Relaxed surfaces of NbS (P63/mmc)

Miller indices refer to the conventional cell with roughly a = 3.3 Å, c = 6.5 Å. A slab's termination, or an adsorbate's site, needn't be the most stable one. Unless it was free, the lattice is the bulk crystal's, which may come from another functional.

A (10-10) slab (12 Nb and 12 S atoms), relaxed in RPBE:
24
Lattice="6.6269 0 0 3.3135 6.688 0 0 0 22.4321" pbc="T T F"
S 3.32 1.667 7.274
S 6.634 1.677 7.359
Nb 1.755 0.104 8.529
Nb 4.886 0.104 8.529
Nb 1.764 3.246 8.527
Nb 4.877 3.246 8.527
S 6.634 4.953 9.144
S 3.32 5.081 9.167
S 1.659 1.675 10.314
S 4.982 1.675 10.314
Nb 3.32 0.01 11.201
Nb 3.32 3.347 11.208
Nb 6.634 3.347 11.208
Nb 3.32 6.684 11.216
S 4.982 5.02 12.103
S 8.286 5.02 12.103
S 3.32 1.613 13.25
S 6.634 1.741 13.273
Nb 1.764 3.449 13.89
Nb 4.877 3.449 13.89
Nb 4.886 6.591 13.888
Nb 8.382 6.591 13.888
S 3.32 5.028 15.142
S 6.634 5.017 15.057

A (10-10) slab with N added as an adsorbate (1 N, 12 Nb and 12 S atoms), relaxed in RPBE with the first 14 atoms held:
25
Lattice="6.6269 0 0 3.3135 6.688 0 0 0 22.4321" pbc="T T F"
S 3.32 1.667 6.024
S 6.634 1.677 6.109
Nb 1.755 0.104 7.279
Nb 4.886 0.104 7.279
Nb 1.764 3.246 7.277
Nb 4.877 3.246 7.277
S 6.634 4.953 7.894
S 3.32 5.081 7.917
S 1.659 1.675 9.064
S 4.982 1.675 9.064
Nb 3.32 0.01 9.951
Nb 3.32 3.347 9.958
Nb 6.634 3.347 9.958
Nb 3.32 6.684 9.966
S 4.973 5.05 10.91
S 8.281 4.988 10.91
S 3.456 1.674 11.843
S 6.639 1.677 11.997
Nb 4.896 3.498 12.692
Nb 8.211 6.54 12.692
Nb 1.927 0.162 13.085
Nb 1.928 3.192 13.08
S 6.681 4.927 13.957
S 3.368 5.111 13.956
N 1.964 1.676 14.269

A (10-10) slab (12 Nb and 12 S atoms), relaxed in RPBE with the first 14 atoms held:
24
Lattice="6.6269 0 0 3.3135 6.688 0 0 0 22.4321" pbc="T T F"
S 3.32 1.667 6.024
S 6.634 1.677 6.109
Nb 1.755 0.104 7.279
Nb 4.886 0.104 7.279
Nb 1.764 3.246 7.277
Nb 4.877 3.246 7.277
S 6.634 4.953 7.894
S 3.32 5.081 7.917
S 1.659 1.675 9.064
S 4.982 1.675 9.064
Nb 3.32 0.01 9.951
Nb 3.32 3.347 9.958
Nb 6.634 3.347 9.958
Nb 3.32 6.684 9.966
S 4.983 5.018 10.84
S 8.287 5.02 10.84
S 3.319 1.67 12.016
S 6.633 1.682 12.034
Nb 4.964 3.459 12.629
Nb 8.301 3.461 12.629
Nb 4.968 6.579 12.627
Nb 8.298 6.581 12.629
S 3.321 5.022 13.849
S 6.633 5.019 13.837

A (10-10) slab with CO added as an adsorbate (1 C, 12 Nb, 1 O and 12 S atoms), relaxed in RPBE with the first 14 atoms held:
26
Lattice="6.6269 0 0 3.3135 6.688 0 0 0 22.4321" pbc="T T F"
S 3.32 1.667 6.024
S 6.634 1.677 6.109
Nb 1.755 0.104 7.279
Nb 4.886 0.104 7.279
Nb 1.764 3.246 7.277
Nb 4.877 3.246 7.277
S 6.634 4.953 7.894
S 3.32 5.081 7.917
S 1.659 1.675 9.064
S 4.982 1.675 9.064
Nb 3.32 0.01 9.951
Nb 3.32 3.347 9.958
Nb 6.634 3.347 9.958
Nb 3.32 6.684 9.966
S 4.982 5.021 10.843
S 8.29 5.011 10.847
S 3.284 1.663 11.957
S 6.674 1.699 12.004
Nb 4.975 6.568 12.63
Nb 8.298 6.635 12.6
Nb 8.344 3.493 12.666
Nb 4.921 3.379 12.807
S 6.661 5.076 13.849
S 3.299 5.106 13.876
C 4.873 2.501 14.718
O 4.842 2.089 15.808

A (10-10) slab (8 Nb and 8 S atoms), relaxed in RPBE:
16
Lattice="3.3135 0 0 0 6.688 0 0 0 25.3017" pbc="T T F"
S 0 5.016 7.345
Nb 1.657 3.447 8.567
Nb 1.657 6.585 8.567
S 0 1.672 9.136
S 1.657 5.016 10.338
Nb 0 0.017 11.162
Nb 0 3.327 11.162
S 1.657 1.672 12.175
S 0 5.016 13.127
Nb 1.657 3.361 14.14
Nb 1.657 6.67 14.14
S 0 1.672 14.964
S 1.657 5.016 16.165
Nb 0 0.103 16.734
Nb 0 3.241 16.734
S 1.657 1.672 17.956

A (10-10) slab with H added as an adsorbate (1 H, 16 Nb and 16 S atoms), relaxed in RPBE with the first 16 atoms held:
33
Lattice="6.6269 0 0 0 6.688 0 0 0 25.3017" pbc="T T F"
S 0 5.016 6.095
S 3.313 5.016 6.095
Nb 1.657 3.447 7.317
Nb 4.97 3.447 7.317
Nb 1.657 6.585 7.317
Nb 4.97 6.585 7.317
S 0 1.672 7.886
S 3.313 1.672 7.886
S 1.657 5.016 9.088
S 4.97 5.016 9.088
Nb 0 0.017 9.912
Nb 3.313 0.017 9.912
Nb 0 3.327 9.912
Nb 3.313 3.327 9.912
S 1.657 1.672 10.925
S 4.97 1.672 10.925
S 0 5.016 11.876
S 3.313 5.016 11.877
Nb 1.632 3.364 12.909
Nb 4.995 3.364 12.908
Nb 1.632 6.668 12.908
Nb 4.995 6.668 12.909
S 3.313 1.672 13.705
S 0 1.672 13.779
S 1.723 5.016 14.865
S 4.904 5.016 14.865
Nb 3.314 0.129 15.489
Nb 3.313 3.215 15.489
Nb 0.001 3.372 15.56
Nb -0.001 6.66 15.56
S 1.64 1.672 16.721
S 4.987 1.672 16.721
H 0 5.016 16.849

A (10-10) slab with N added as an adsorbate (1 N, 16 Nb and 16 S atoms), relaxed in RPBE with the first 16 atoms held:
33
Lattice="6.6269 0 0 0 6.688 0 0 0 25.3017" pbc="T T F"
S 0 5.016 6.095
S 3.313 5.016 6.095
Nb 1.657 3.447 7.317
Nb 4.97 3.447 7.317
Nb 1.657 6.585 7.317
Nb 4.97 6.585 7.317
S 0 1.672 7.886
S 3.313 1.672 7.886
S 1.657 5.016 9.088
S 4.97 5.016 9.088
Nb 0 0.017 9.912
Nb 3.313 0.017 9.912
Nb 0 3.327 9.912
Nb 3.313 3.327 9.912
S 1.657 1.672 10.925
S 4.97 1.672 10.925
S 3.313 5.016 11.845
S 0 5.016 11.879
Nb 4.89 3.351 12.812
Nb 1.737 6.681 12.812
Nb 4.923 0.004 12.901
Nb 1.704 3.34 12.901
S 3.313 1.672 13.769
S 0 1.672 13.861
S 4.902 4.914 14.789
S 1.725 5.118 14.789
Nb 3.489 0.111 15.549
Nb 3.138 3.233 15.549
Nb 0.192 3.493 15.954
Nb 6.435 6.539 15.954
S 1.669 1.593 16.841
S 4.958 1.751 16.841
N 0 5.016 17.112

A (10-10) slab (16 Nb and 16 S atoms), relaxed in RPBE with the first 16 atoms held:
32
Lattice="6.6269 0 0 0 6.688 0 0 0 25.3017" pbc="T T F"
S 0 5.016 6.095
S 3.313 5.016 6.095
Nb 1.657 3.447 7.317
Nb 4.97 3.447 7.317
Nb 1.657 6.585 7.317
Nb 4.97 6.585 7.317
S 0 1.672 7.886
S 3.313 1.672 7.886
S 1.657 5.016 9.088
S 4.97 5.016 9.088
Nb 0 0.017 9.912
Nb 3.313 0.017 9.912
Nb 0 3.327 9.912
Nb 3.313 3.327 9.912
S 1.657 1.672 10.925
S 4.97 1.672 10.925
S 0 5.016 11.878
S 3.313 5.016 11.878
Nb 1.657 3.362 12.89
Nb 4.97 3.361 12.891
Nb 1.657 6.671 12.891
Nb 4.97 6.67 12.89
S 0 1.672 13.717
S 3.313 1.672 13.717
S 1.657 5.016 14.924
S 4.97 5.016 14.924
Nb 3.315 0.105 15.484
Nb 6.625 0.105 15.484
Nb 0.002 3.239 15.484
Nb 3.312 3.239 15.484
S 1.657 1.672 16.707
S 4.97 1.672 16.707
